Relaxed structures from a DFT study of Ga on Si's site at the Si core of the basal 90° Shockley partial in SiC (P63mc)

They can include metastable forms and reference structures, such as a clean host or a free molecule. Learned potentials proposed many of the starting structures, and made any amorphous part.

The defect in the dipole's cell (C448GaSi447, net moment 1 μB), relaxed in r2SCAN:
896
Lattice="19.5527 -20.1928 -1.5565 17.7566 20.1928 1.5522 0 0 12.3107" pbc="T T T"
Si 8.976 -2.385 -0.185
C 8.891 -5.502 -0.063
C 17.577 -17.966 -0.013
Si 19.369 -17.342 -0.008
C 19.453 -15.449 -0.01
Si 15.937 -14.795 -0.01
Si 21.242 -14.824 -0.011
C 15.969 -12.905 -0.011
C 21.282 -12.922 -0.013
Si 14.205 -12.274 -0.012
Si 19.511 -12.288 -0.012
Si 24.852 -12.311 -0.02
C 14.205 -10.401 -0.013
C 19.52 -10.396 -0.012
C 24.865 -10.4 -0.014
Si 12.429 -9.788 -0.015
Si 17.742 -9.765 -0.011
Si 23.084 -9.757 -0.012
Si 28.433 -9.764 -0.015
C 12.413 -7.914 -0.019
C 17.721 -7.873 -0.011
C 23.076 -7.847 -0.009
C 28.443 -7.836 -0.008
Si 8.884 -7.351 -0.036
Si 14.172 -7.281 -0.012
Si 19.491 -7.241 -0.01
Si 24.858 -7.201 -0.008
Si 30.236 -7.211 -0.015
C 14.132 -5.405 -0.009
C 19.438 -5.351 -0.008
C 24.83 -5.291 -0.003
C 30.264 -5.296 -0.016
Si 10.646 -4.886 -0.019
Si 5.41 -4.811 -0.021
Si 15.876 -4.748 -0.007
Si 21.204 -4.706 -0.009
Si 32.084 -4.696 -0.008
Si 26.621 -4.628 0.035
C 10.654 -3.055 -0.009
C 5.492 -2.925 -0.018
C 15.776 -2.857 0.001
C 21.089 -2.811 -0.012
C 32.169 -2.791 -0.011
Si 13.991 -2.253 0.003
Si 3.791 -2.237 0.011
Si 19.269 -2.197 -0.006
Si 24.653 -2.117 0.013
Si 30.381 -2.126 -0.019
C 13.787 -0.366 0.027
C 19.058 -0.312 -0.004
C 36.009 -0.304 -0.005
C 26.569 -2.705 0.097
C 4.055 -0.345 0.072
Si 5.933 0.244 0.123
Si 11.993 0.229 0.071
Si 27.177 0.541 0.393
Si 9.407 0.204 1.202
C 8.073 -3.026 1.363
Si 25.079 0.539 1.416
C 8.968 2.095 1.413
C 20.231 -17.98 1.534
C 22.118 -15.466 1.53
C 16.805 -15.433 1.527
Si 23.919 -14.851 1.522
Si 18.583 -14.808 1.528
C 13.325 -12.881 1.528
C 18.622 -12.912 1.527
C 23.953 -12.94 1.521
Si 16.856 -12.281 1.527
Si 22.178 -12.296 1.526
C 11.549 -10.408 1.525
C 16.86 -10.398 1.526
C 22.191 -10.395 1.527
C 27.54 -10.411 1.523
Si 9.773 -9.803 1.522
Si 15.084 -9.775 1.526
Si 20.408 -9.762 1.528
Si 25.76 -9.757 1.525
C 9.766 -7.939 1.51
C 15.064 -7.892 1.525
C 20.392 -7.862 1.529
C 25.763 -7.835 1.53
Si 11.531 -7.323 1.525
Si 16.825 -7.256 1.528
Si 22.168 -7.226 1.529
Si 27.551 -7.193 1.536
C 6.258 -5.454 1.516
C 11.511 -5.462 1.529
C 16.774 -5.371 1.531
C 22.12 -5.331 1.531
C 27.56 -5.277 1.549
Si 8.031 -4.875 1.457
Si 13.244 -4.786 1.529
Si 18.529 -4.725 1.531
Si 23.894 -4.677 1.533
Si 29.386 -4.663 1.536
C 2.89 -2.87 1.542
C 13.17 -2.895 1.542
C 18.415 -2.832 1.534
C 23.777 -2.782 1.533
C 29.459 -2.765 1.539
Si 6.374 -2.357 1.526
Si 11.398 -2.31 1.526
Si 16.613 -2.216 1.541
Si 21.941 -2.174 1.531
Si 33.122 -2.179 1.532
C 21.694 -0.292 1.527
C 33.369 -0.285 1.51
Si 19.895 0.329 1.538
Si 35.168 0.335 1.529
Si 29.932 0.393 1.542
C 14.383 2.178 1.55
C 19.725 2.221 1.54
Si 5.181 2.796 1.545
Si 10.754 2.757 1.515
Si 16.155 2.821 1.545
Si 21.469 2.867 1.538
Si 31.855 2.894 1.547
C 5.248 4.697 1.536
C 10.688 4.659 1.531
C 16.068 4.712 1.542
C 21.395 4.752 1.543
C 31.919 4.78 1.543
Si 7.056 5.307 1.509
Si 12.47 5.314 1.539
Si 17.839 5.355 1.542
Si 23.145 5.407 1.548
Si 28.422 5.461 1.547
C 7.077 7.228 1.527
C 12.444 7.225 1.541
C 17.798 7.251 1.543
C 23.117 7.287 1.545
C 28.425 7.325 1.541
Si 10.655 7.852 1.538
Si 16.013 7.869 1.543
Si 21.341 7.89 1.543
Si 26.65 7.921 1.546
C 10.658 9.769 1.543
C 16.007 9.764 1.544
C 21.329 9.768 1.542
C 26.644 9.781 1.537
Si 14.23 10.4 1.544
Si 19.558 10.397 1.543
Si 24.868 10.387 1.539
C 14.253 12.307 1.548
C 19.573 12.288 1.545
C 24.867 12.254 1.535
Si 16.041 12.928 1.547
Si 21.348 12.9 1.542
C 21.39 14.782 1.543
Si 27.663 -2.099 1.607
C 11.157 -0.421 1.592
C 1.345 -0.317 1.551
C 16.394 -0.331 1.558
Si 3.152 0.303 1.568
Si 14.573 0.285 1.583
C 3.352 2.194 1.551
C 30.082 2.287 1.558
C 24.906 2.392 1.551
Si 26.656 2.997 1.597
C 26.661 4.853 1.571
C 16.097 14.823 1.55
Si 17.893 15.449 1.55
C 18.005 17.346 1.556
Si 16.257 17.993 1.554
C 28.167 -0.243 1.745
C 6.746 -0.522 1.759
C 8.278 -0.526 2.472
Si 8.809 -2.356 2.906
Si 8.884 -7.337 3.045
C 8.88 -5.477 3.02
Si 10.619 -4.83 3.049
Si 24.681 -2.119 3.043
C 30.826 -0.25 3.025
C 24.395 -0.237 3
Si 22.549 0.361 3.048
Si 7.942 2.719 2.972
C 7.954 4.641 3.026
C 17.575 -17.965 3.067
Si 19.366 -17.341 3.07
C 19.451 -15.448 3.067
Si 15.948 -14.781 3.067
Si 21.24 -14.823 3.067
C 15.976 -12.897 3.067
C 21.281 -12.921 3.065
Si 14.208 -12.275 3.068
Si 19.51 -12.288 3.066
Si 24.854 -12.313 3.058
C 14.207 -10.403 3.066
C 19.52 -10.396 3.067
C 24.867 -10.401 3.064
Si 12.432 -9.792 3.063
Si 17.742 -9.766 3.067
Si 23.084 -9.757 3.066
Si 28.433 -9.764 3.065
C 12.419 -7.924 3.059
C 17.72 -7.874 3.068
C 23.077 -7.846 3.068
C 28.444 -7.836 3.075
Si 14.174 -7.282 3.063
Si 19.49 -7.241 3.068
Si 24.859 -7.201 3.068
Si 30.236 -7.21 3.077
C 14.135 -5.405 3.064
C 19.436 -5.352 3.071
C 24.833 -5.291 3.069
C 30.265 -5.293 3.087
Si 5.41 -4.816 3.065
Si 15.876 -4.746 3.07
Si 21.201 -4.708 3.07
Si 32.09 -4.701 3.077
Si 26.623 -4.624 3.075
C 5.497 -2.939 3.073
C 10.576 -2.935 3.056
C 15.773 -2.853 3.078
C 21.082 -2.815 3.07
C 32.186 -2.805 3.082
C 26.572 -2.691 3.075
Si 3.786 -2.247 3.082
Si 13.982 -2.247 3.085
Si 19.266 -2.198 3.074
Si 30.415 -2.114 3.076
C 13.702 -0.366 3.14
C 3.972 -0.349 3.112
C 19.049 -0.314 3.072
C 36.007 -0.303 3.078
Si 5.766 0.241 3.147
Si 0.507 0.321 3.095
Si 17.249 0.311 3.085
Si 32.568 0.36 3.059
C 6.068 2.131 3.068
C 11.663 2.12 3.086
C 17.071 2.204 3.082
C 22.351 2.248 3.08
C 32.711 2.254 3.077
C 27.525 2.379 3.141
Si 2.487 2.831 3.094
Si 13.455 2.782 3.09
Si 18.826 2.844 3.078
Si 24.065 2.935 3.098
Si 34.485 2.871 3.078
Si 29.274 3.001 3.092
C 13.378 4.68 3.081
C 18.741 4.731 3.08
C 24.027 4.807 3.098
C 29.298 4.853 3.081
Si 9.759 5.278 3.065
Si 15.158 5.334 3.082
Si 20.5 5.375 3.081
Si 31.068 5.438 3.082
Si 25.779 5.452 3.103
C 9.758 7.206 3.075
C 15.123 7.238 3.082
C 20.463 7.264 3.081
C 25.768 7.318 3.088
Si 7.978 7.861 3.07
Si 13.334 7.859 3.082
Si 18.683 7.879 3.081
Si 23.992 7.908 3.084
Si 29.309 7.922 3.081
C 13.333 9.765 3.084
C 18.672 9.766 3.082
C 23.983 9.774 3.079
Si 11.554 10.416 3.082
Si 16.899 10.398 3.083
Si 22.211 10.393 3.08
C 11.57 12.339 3.087
C 16.92 12.297 3.085
C 22.217 12.273 3.08
Si 13.368 12.947 3.086
Si 18.7 12.918 3.085
Si 23.991 12.871 3.073
C 13.414 14.848 3.088
C 18.755 14.808 3.088
Si 20.54 15.428 3.085
Si 15.224 15.464 3.089
C 15.332 17.363 3.092
Si 18.912 17.979 3.096
Si 11.823 0.22 3.187
Si 27.875 0.566 3.442
Si 8.34 0.214 4.294
C 8.059 -3.005 4.496
Si 29.973 0.539 4.48
C 8.796 2.081 4.503
C 20.228 -17.979 4.609
Si 22.036 -17.359 4.612
C 22.117 -15.465 4.604
C 16.803 -15.434 4.606
Si 18.582 -14.809 4.607
Si 23.918 -14.85 4.597
C 13.322 -12.887 4.606
C 18.622 -12.913 4.606
C 23.952 -12.939 4.597
Si 16.856 -12.281 4.607
Si 22.177 -12.296 4.603
C 11.55 -10.407 4.602
C 16.86 -10.397 4.607
C 22.19 -10.395 4.605
C 27.539 -10.413 4.6
Si 9.774 -9.805 4.597
Si 15.084 -9.773 4.604
Si 20.409 -9.761 4.606
Si 25.761 -9.756 4.603
C 9.767 -7.942 4.583
C 15.063 -7.89 4.604
C 20.393 -7.86 4.607
C 25.761 -7.832 4.608
Si 11.529 -7.321 4.589
Si 16.825 -7.255 4.606
Si 22.17 -7.223 4.607
Si 27.546 -7.182 4.613
C 6.258 -5.46 4.597
C 11.509 -5.456 4.582
C 16.774 -5.37 4.609
C 22.126 -5.326 4.608
C 27.536 -5.249 4.624
Si 8.022 -4.866 4.556
Si 13.25 -4.797 4.603
Si 18.528 -4.726 4.61
Si 23.905 -4.67 4.607
Si 29.34 -4.608 4.612
C 2.892 -2.864 4.623
C 13.184 -2.917 4.613
C 18.414 -2.833 4.613
C 23.81 -2.766 4.598
C 29.339 -2.631 4.609
Si 11.417 -2.363 4.626
Si 6.378 -2.298 4.609
Si 16.614 -2.216 4.617
Si 21.951 -2.172 4.603
Si 33.133 -2.177 4.612
C 1.358 -0.317 4.644
C 16.408 -0.331 4.624
C 21.694 -0.292 4.582
C 33.372 -0.284 4.608
Si 14.598 0.287 4.641
Si 19.893 0.329 4.603
Si 35.164 0.336 4.619
Si 25.107 0.39 4.59
C 3.366 2.189 4.636
C 14.399 2.18 4.623
C 19.719 2.221 4.616
C 24.953 2.29 4.626
C 30.141 2.392 4.619
Si 10.684 2.684 4.599
Si 5.201 2.782 4.629
Si 16.163 2.824 4.621
Si 21.461 2.867 4.616
Si 31.891 2.937 4.618
C 10.655 4.618 4.611
C 5.255 4.687 4.616
C 16.073 4.714 4.62
C 21.392 4.753 4.619
C 26.658 4.842 4.642
C 31.94 4.81 4.618
Si 7.063 5.293 4.588
Si 12.453 5.294 4.616
Si 17.841 5.357 4.62
Si 23.138 5.421 4.624
Si 28.422 5.452 4.628
C 7.08 7.22 4.605
C 12.436 7.214 4.618
C 17.8 7.252 4.62
C 23.113 7.295 4.622
C 28.425 7.32 4.622
Si 10.653 7.852 4.615
Si 16.015 7.869 4.62
Si 21.338 7.893 4.621
Si 26.65 7.921 4.623
C 10.658 9.769 4.62
C 16.008 9.764 4.621
C 21.327 9.77 4.62
C 26.644 9.78 4.614
Si 14.231 10.402 4.622
Si 19.557 10.398 4.621
Si 24.868 10.389 4.616
C 14.253 12.309 4.624
C 19.571 12.288 4.623
C 24.868 12.258 4.612
Si 16.042 12.929 4.625
Si 21.347 12.9 4.62
C 16.098 14.823 4.627
C 21.389 14.781 4.622
Si 17.894 15.45 4.628
C 18.006 17.348 4.634
Si 16.257 17.993 4.632
Si 27.375 -2.064 4.667
C 6.594 -0.402 4.689
Si 3.179 0.298 4.669
Si 26.663 2.982 4.665
C 11.027 -0.534 4.836
C 26.872 -0.232 4.768
C 9.484 -0.554 5.513
Si 8.976 -2.385 5.97
C 17.573 -17.966 6.145
Si 19.367 -17.343 6.148
C 19.452 -15.45 6.146
Si 15.936 -14.795 6.143
Si 21.241 -14.824 6.145
C 15.969 -12.905 6.144
C 21.282 -12.922 6.143
Si 14.205 -12.273 6.143
Si 19.511 -12.288 6.144
Si 24.852 -12.311 6.136
C 14.205 -10.4 6.142
C 19.52 -10.396 6.144
C 24.865 -10.4 6.141
Si 12.429 -9.788 6.141
Si 17.742 -9.765 6.145
Si 23.084 -9.757 6.143
Si 28.433 -9.764 6.14
C 12.413 -7.914 6.136
C 17.721 -7.873 6.145
C 23.076 -7.846 6.146
C 28.443 -7.835 6.147
Si 8.884 -7.351 6.12
Si 14.172 -7.281 6.143
Si 19.491 -7.241 6.146
Si 24.858 -7.2 6.147
Si 30.236 -7.21 6.139
C 8.891 -5.502 6.092
C 14.132 -5.405 6.146
C 19.438 -5.35 6.148
C 30.263 -5.295 6.135
Si 10.646 -4.886 6.136
Si 5.41 -4.811 6.135
Si 15.876 -4.748 6.149
Si 21.204 -4.706 6.147
Si 32.083 -4.694 6.145
C 10.655 -3.055 6.146
C 5.491 -2.924 6.137
C 21.089 -2.81 6.146
C 32.168 -2.789 6.139
Si 30.382 -2.11 6.129
C 24.238 -0.26 6.104
C 30.676 -0.22 6.073
Si 22.493 0.352 6.131
Si 32.504 0.37 6.121
C 11.69 2.121 6.142
C 22.344 2.248 6.15
Si 7.953 2.722 6.091
Si 24.063 2.94 6.15
C 7.957 4.644 6.126
Si 9.759 5.281 6.145
Si 7.978 7.861 6.147
C 24.829 -5.29 6.152
Si 26.618 -4.624 6.182
C 15.776 -2.857 6.156
C 26.561 -2.697 6.234
Si 13.991 -2.254 6.159
Si 3.791 -2.237 6.167
Si 19.269 -2.197 6.151
Si 24.645 -2.117 6.166
C 13.787 -0.366 6.183
C 4.055 -0.345 6.228
C 19.059 -0.312 6.154
C 36.006 -0.304 6.157
Si 11.993 0.229 6.226
Si 0.497 0.322 6.171
Si 17.244 0.311 6.167
C 6.099 2.14 6.184
C 17.069 2.204 6.163
C 32.699 2.256 6.155
C 27.508 2.367 6.21
Si 13.467 2.794 6.153
Si 18.826 2.841 6.159
Si 34.48 2.868 6.158
Si 29.263 2.953 6.168
C 13.383 4.687 6.156
C 18.741 4.729 6.159
C 24.025 4.809 6.154
C 29.291 4.825 6.166
Si 15.161 5.338 6.157
Si 20.501 5.374 6.16
Si 31.061 5.427 6.158
Si 25.777 5.457 6.171
C 9.759 7.209 6.152
C 15.124 7.239 6.158
C 20.463 7.263 6.16
C 25.767 7.321 6.161
Si 13.335 7.857 6.156
Si 18.683 7.879 6.16
Si 23.992 7.909 6.16
Si 29.31 7.923 6.158
C 13.335 9.763 6.159
C 18.672 9.766 6.16
C 23.983 9.775 6.156
Si 11.556 10.411 6.159
Si 16.899 10.398 6.161
Si 22.211 10.393 6.158
C 11.576 12.328 6.164
C 16.919 12.297 6.164
C 22.217 12.273 6.158
Si 13.37 12.945 6.165
Si 18.7 12.919 6.163
Si 23.992 12.868 6.153
C 13.42 14.844 6.169
C 18.754 14.809 6.166
Si 20.54 15.431 6.164
Si 15.227 15.464 6.168
C 15.338 17.362 6.171
Si 18.914 17.98 6.177
Si 5.933 0.244 6.279
Si 27.17 0.546 6.475
Si 9.407 0.204 7.357
C 8.073 -3.026 7.518
Si 8.031 -4.875 7.612
Si 29.914 0.39 7.645
Si 25.088 0.546 7.556
C 8.968 2.095 7.569
C 20.229 -17.981 7.69
C 22.118 -15.467 7.685
C 16.801 -15.434 7.683
Si 23.919 -14.852 7.678
Si 18.581 -14.809 7.683
C 13.327 -12.88 7.683
C 18.621 -12.913 7.683
C 23.952 -12.94 7.677
Si 16.854 -12.282 7.682
Si 22.177 -12.296 7.681
C 11.55 -10.407 7.681
C 16.859 -10.399 7.682
C 22.191 -10.395 7.683
C 27.54 -10.411 7.678
Si 9.773 -9.804 7.678
Si 15.084 -9.775 7.682
Si 20.409 -9.762 7.683
Si 25.76 -9.756 7.681
C 9.766 -7.94 7.666
C 15.064 -7.892 7.681
C 20.392 -7.862 7.685
C 25.763 -7.834 7.685
Si 11.531 -7.323 7.681
Si 16.825 -7.256 7.684
Si 22.169 -7.225 7.685
Si 27.549 -7.191 7.69
C 6.258 -5.454 7.671
C 11.51 -5.462 7.684
C 16.774 -5.371 7.687
C 22.121 -5.33 7.687
C 27.559 -5.271 7.701
Si 13.243 -4.786 7.685
Si 18.529 -4.725 7.687
Si 23.896 -4.675 7.689
Si 29.389 -4.667 7.69
C 2.889 -2.87 7.698
C 13.169 -2.895 7.697
C 18.415 -2.832 7.69
C 23.781 -2.78 7.692
C 29.464 -2.777 7.689
Si 6.374 -2.357 7.682
Si 11.398 -2.31 7.681
Si 16.613 -2.216 7.697
Si 21.944 -2.174 7.689
Si 33.112 -2.178 7.686
Si 27.671 -2.103 7.728
C 11.157 -0.421 7.748
C 1.344 -0.317 7.709
C 16.394 -0.331 7.714
C 21.701 -0.291 7.689
C 28.194 -0.291 7.725
C 33.342 -0.282 7.668
Si 3.152 0.303 7.724
Si 14.573 0.285 7.738
Si 19.899 0.329 7.697
Si 35.154 0.336 7.688
C 3.352 2.194 7.707
C 14.384 2.178 7.705
C 19.727 2.221 7.697
C 30.077 2.285 7.703
C 24.91 2.396 7.699
Si 5.181 2.796 7.7
Si 10.754 2.757 7.671
Si 16.155 2.821 7.701
Si 21.471 2.866 7.695
Si 31.849 2.893 7.694
Si 26.657 3.021 7.738
C 5.247 4.697 7.691
C 10.688 4.659 7.686
C 16.069 4.712 7.698
C 21.397 4.751 7.699
C 31.918 4.779 7.697
C 26.657 4.872 7.713
Si 7.056 5.307 7.664
Si 12.47 5.314 7.695
Si 17.839 5.355 7.698
Si 23.147 5.407 7.704
Si 28.423 5.464 7.701
C 7.077 7.228 7.682
C 12.444 7.225 7.696
C 17.799 7.251 7.698
C 23.119 7.287 7.701
C 28.426 7.328 7.697
Si 10.655 7.852 7.693
Si 16.014 7.869 7.698
Si 21.342 7.889 7.699
Si 26.65 7.92 7.701
C 10.658 9.77 7.698
C 16.008 9.764 7.7
C 21.329 9.767 7.697
C 26.644 9.781 7.692
Si 14.23 10.4 7.7
Si 19.558 10.397 7.699
Si 24.867 10.387 7.694
C 14.253 12.307 7.704
C 19.573 12.288 7.701
C 24.867 12.254 7.69
Si 16.041 12.928 7.703
Si 21.348 12.9 7.698
C 16.097 14.823 7.707
C 21.39 14.782 7.699
Si 17.893 15.449 7.706
C 18.005 17.346 7.713
Si 16.256 17.993 7.71
C 6.746 -0.522 7.914
C 8.278 -0.526 8.627
Si 8.81 -2.356 9.061
Si 7.942 2.719 9.127
C 17.569 -17.966 9.222
Si 19.363 -17.342 9.225
C 19.449 -15.449 9.223
Si 15.944 -14.785 9.223
Si 21.239 -14.823 9.222
C 15.974 -12.9 9.223
C 21.28 -12.921 9.22
Si 14.207 -12.276 9.223
Si 19.509 -12.288 9.222
Si 24.854 -12.313 9.214
C 14.207 -10.403 9.222
C 19.52 -10.396 9.222
C 24.867 -10.401 9.219
Si 12.432 -9.793 9.219
Si 17.741 -9.767 9.222
Si 23.085 -9.757 9.221
Si 28.433 -9.763 9.22
C 12.419 -7.925 9.214
C 17.721 -7.874 9.223
C 23.078 -7.845 9.223
C 28.443 -7.835 9.229
Si 8.884 -7.338 9.2
Si 14.174 -7.283 9.218
Si 19.49 -7.241 9.224
Si 24.861 -7.199 9.224
Si 30.236 -7.212 9.233
C 8.88 -5.478 9.175
C 14.135 -5.406 9.219
C 19.437 -5.352 9.226
C 24.836 -5.288 9.225
C 30.264 -5.298 9.243
Si 5.41 -4.816 9.22
Si 10.619 -4.83 9.204
Si 15.876 -4.746 9.226
Si 21.202 -4.707 9.226
Si 32.086 -4.7 9.232
Si 26.627 -4.618 9.23
C 5.497 -2.939 9.229
C 10.577 -2.935 9.211
C 15.772 -2.853 9.233
C 21.084 -2.815 9.226
C 32.176 -2.8 9.237
C 26.586 -2.68 9.228
Si 3.786 -2.247 9.237
Si 13.982 -2.247 9.241
Si 19.267 -2.199 9.23
Si 24.695 -2.117 9.2
Si 30.395 -2.13 9.232
C 19.05 -0.315 9.229
C 35.998 -0.303 9.233
C 24.432 -0.232 9.163
C 30.754 -0.249 9.187
Si 17.25 0.311 9.241
Si 22.566 0.363 9.208
Si 32.54 0.366 9.216
C 6.068 2.131 9.223
C 11.663 2.12 9.242
C 17.072 2.204 9.237
C 22.358 2.249 9.236
C 32.696 2.255 9.233
Si 2.486 2.83 9.249
Si 13.454 2.782 9.245
Si 18.827 2.844 9.234
Si 34.478 2.87 9.233
Si 29.259 3 9.231
C 7.954 4.641 9.182
C 13.378 4.68 9.236
C 18.742 4.731 9.235
C 29.304 4.855 9.236
Si 9.759 5.278 9.22
Si 15.158 5.334 9.238
Si 20.501 5.375 9.237
Si 31.067 5.439 9.235
C 9.758 7.206 9.231
C 15.123 7.238 9.237
C 20.463 7.264 9.237
C 25.769 7.319 9.244
Si 7.978 7.861 9.225
Si 13.334 7.859 9.237
Si 18.684 7.879 9.237
Si 23.993 7.908 9.24
Si 29.31 7.922 9.236
C 13.333 9.765 9.239
C 18.673 9.766 9.237
C 23.983 9.774 9.234
Si 11.554 10.416 9.237
Si 16.899 10.399 9.239
Si 22.211 10.393 9.236
C 11.57 12.34 9.241
C 16.92 12.297 9.241
C 22.217 12.273 9.236
Si 13.367 12.948 9.241
Si 18.7 12.918 9.24
Si 23.991 12.871 9.229
C 13.412 14.849 9.243
C 18.754 14.808 9.243
Si 20.54 15.428 9.241
Si 15.222 15.466 9.244
C 15.326 17.366 9.247
C 13.701 -0.366 9.295
C 3.973 -0.349 9.267
Si 5.766 0.241 9.302
Si 11.823 0.22 9.343
Si 0.503 0.321 9.251
C 27.511 2.467 9.274
Si 24.075 2.933 9.253
C 24.031 4.805 9.254
Si 25.782 5.453 9.258
Si 18.912 17.979 9.252
Ga 27.736 0.543 9.459
Si 8.341 0.214 10.449
C 9.767 -7.942 10.739
Si 11.529 -7.321 10.744
C 11.509 -5.456 10.737
Si 8.022 -4.866 10.711
C 8.059 -3.005 10.651
C 21.701 -0.292 10.736
Si 30.025 0.531 10.701
C 8.796 2.081 10.658
Si 7.063 5.293 10.744
C 20.228 -17.979 10.763
Si 22.036 -17.359 10.766
C 22.117 -15.465 10.759
C 16.801 -15.436 10.762
Si 18.581 -14.81 10.763
Si 23.918 -14.85 10.752
C 13.321 -12.889 10.762
C 18.621 -12.914 10.761
C 23.952 -12.939 10.752
Si 16.855 -12.282 10.762
Si 22.177 -12.296 10.758
C 11.55 -10.408 10.758
C 16.859 -10.398 10.761
C 22.191 -10.395 10.76
C 27.539 -10.412 10.755
Si 9.774 -9.805 10.753
Si 15.084 -9.774 10.76
Si 20.409 -9.761 10.761
Si 25.76 -9.756 10.758
C 15.063 -7.89 10.759
C 20.394 -7.86 10.762
C 25.761 -7.833 10.763
Si 16.825 -7.255 10.761
Si 22.171 -7.223 10.762
Si 27.545 -7.182 10.768
C 6.258 -5.46 10.753
C 16.773 -5.371 10.764
C 22.128 -5.325 10.764
C 27.536 -5.249 10.781
Si 13.25 -4.797 10.759
Si 18.528 -4.726 10.765
Si 23.908 -4.668 10.762
Si 29.341 -4.615 10.77
C 2.892 -2.865 10.777
C 13.184 -2.917 10.768
C 18.414 -2.833 10.768
C 23.817 -2.764 10.754
C 29.342 -2.646 10.771
Si 11.417 -2.363 10.781
Si 6.378 -2.298 10.764
Si 16.614 -2.217 10.772
Si 21.956 -2.172 10.758
Si 33.125 -2.179 10.767
Si 27.389 -2.072 10.84
C 6.595 -0.402 10.844
C 1.359 -0.317 10.797
C 16.407 -0.331 10.779
C 33.351 -0.284 10.763
Si 3.18 0.298 10.823
Si 14.598 0.287 10.796
Si 19.897 0.328 10.757
Si 35.156 0.336 10.773
Si 25.146 0.391 10.766
C 3.366 2.188 10.791
C 14.399 2.18 10.778
C 19.723 2.221 10.771
C 24.962 2.288 10.787
C 30.111 2.373 10.776
Si 10.684 2.684 10.754
Si 5.201 2.782 10.784
Si 16.163 2.824 10.776
Si 21.465 2.867 10.771
Si 31.879 2.931 10.774
Si 26.67 2.987 10.817
C 10.655 4.618 10.766
C 5.255 4.687 10.771
C 16.073 4.714 10.775
C 21.394 4.753 10.775
C 26.658 4.849 10.807
C 31.931 4.802 10.775
Si 12.453 5.294 10.772
Si 17.841 5.357 10.775
Si 23.141 5.42 10.78
Si 28.423 5.451 10.784
C 7.08 7.221 10.76
C 12.436 7.214 10.774
C 17.8 7.252 10.775
C 23.114 7.294 10.778
C 28.426 7.319 10.777
Si 10.653 7.852 10.77
Si 16.015 7.87 10.775
Si 21.339 7.892 10.776
Si 26.651 7.918 10.781
C 10.658 9.77 10.775
C 16.008 9.765 10.777
C 21.327 9.769 10.775
C 26.644 9.778 10.77
Si 14.23 10.402 10.777
Si 19.557 10.397 10.777
Si 24.869 10.388 10.772
C 14.252 12.31 10.779
C 19.572 12.288 10.778
C 24.868 12.258 10.767
Si 16.041 12.929 10.78
Si 21.347 12.899 10.776
C 16.096 14.825 10.782
C 21.389 14.78 10.777
Si 17.892 15.451 10.783
C 18.003 17.349 10.789
Si 16.252 17.993 10.787
C 11.026 -0.534 10.992
C 26.921 -0.268 11.026
C 9.484 -0.554 11.668
Si 7.953 2.722 12.246
C 24.247 -0.258 12.263
C 30.667 -0.232 12.267
Si 0.499 0.322 12.323
Si 17.244 0.311 12.32
Si 22.498 0.353 12.284
Si 32.515 0.369 12.295
C 6.099 2.14 12.339
C 11.69 2.121 12.297
C 17.069 2.204 12.317
C 22.347 2.248 12.306
C 32.692 2.254 12.311
Si 13.467 2.794 12.308
Si 18.826 2.841 12.313
Si 24.067 2.937 12.307
Si 29.253 2.948 12.338
Si 34.478 2.868 12.315
C 7.958 4.644 12.281
C 13.383 4.687 12.311
C 18.741 4.729 12.314
C 24.027 4.807 12.312
C 29.29 4.82 12.323
Si 9.759 5.281 12.3
Si 15.161 5.338 12.312
Si 20.501 5.374 12.314
Si 31.059 5.425 12.316
Si 25.78 5.452 12.335
C 9.759 7.209 12.308
C 15.124 7.239 12.313
C 20.463 7.263 12.315
C 25.767 7.318 12.322
Si 7.978 7.861 12.302
Si 13.335 7.857 12.312
Si 18.683 7.879 12.315
Si 23.993 7.908 12.317
Si 29.309 7.922 12.314
C 13.335 9.763 12.314
C 18.672 9.766 12.315
C 23.983 9.774 12.312
Si 11.556 10.411 12.315
Si 16.899 10.399 12.316
Si 22.211 10.393 12.313
C 11.576 12.327 12.32
C 16.919 12.297 12.318
C 22.218 12.272 12.313
Si 13.37 12.945 12.32
Si 18.7 12.919 12.318
Si 23.992 12.868 12.308
C 13.419 14.846 12.324
C 18.754 14.809 12.32
Si 20.54 15.431 12.319
Si 15.226 15.464 12.323
C 15.334 17.363 12.326
Si 18.914 17.98 12.331
C 27.506 2.359 12.38
